Relaxed surfaces of HfPt5In2 (I4/mmm)

Miller indices refer to the conventional cell with roughly a = 4.1 Å, c = 16.2 Å. A slab's termination, or an adsorbate's site, needn't be the most stable one. Unless it was free, the lattice is the bulk crystal's, which may come from another functional.

A (001) slab (1 Hf, 2 In and 5 Pt atoms), relaxed in RPBE:
8
Lattice="4.1766 0 0 0 4.1766 0 0 0 22.8331" pbc="T T F"
In 0 0 7.668
Pt 2.088 0 9.483
Pt 0 2.088 9.483
Pt 0 0 11.417
Hf 2.088 2.088 11.417
Pt 2.088 0 13.35
Pt 0 2.088 13.35
In 0 0 15.165

A (001) slab with CO added as an adsorbate (1 C, 2 Hf, 4 In, 1 O and 10 Pt atoms), relaxed in RPBE with the first 10 atoms held:
18
Lattice="4.1766 4.1766 0 -4.1766 4.1766 0 0 0 22.8331" pbc="T T F"
In 0 0 6.418
In 0 4.177 6.418
Pt 0 2.088 8.233
Pt -2.088 4.177 8.233
Pt 2.088 4.177 8.233
Pt 0 6.265 8.233
Pt 0 0 10.167
Hf -2.088 2.088 10.167
Hf 2.088 2.088 10.167
Pt 0 4.177 10.167
Pt 0 2.089 12.101
Pt -2.088 4.176 12.1
Pt 2.088 4.176 12.101
Pt 0 6.265 12.1
In -4.175 4.175 13.925
In -0.001 4.177 13.928
C -0.176 0.176 18.266
O -0.872 0.872 18.842

A (001) slab with CO added as an adsorbate (1 C, 2 Hf, 4 In, 1 O and 10 Pt atoms), relaxed in RPBE with the first 10 atoms held:
18
Lattice="4.1766 4.1766 0 -4.1766 4.1766 0 0 0 22.8331" pbc="T T F"
In 0 0 6.418
In 0 4.177 6.418
Pt 0 2.088 8.233
Pt -2.088 4.177 8.233
Pt 2.088 4.177 8.233
Pt 0 6.265 8.233
Pt 0 0 10.167
Hf -2.088 2.088 10.167
Hf 2.088 2.088 10.167
Pt 0 4.177 10.167
Pt -0.007 2.136 12.078
Pt 2.04 4.184 12.078
Pt -2.15 4.273 12.248
Pt -0.097 6.327 12.248
C -0.921 5.098 13.65
In -2.081 2.081 14.125
In -0.054 0.054 14.2
O -0.747 4.924 14.821
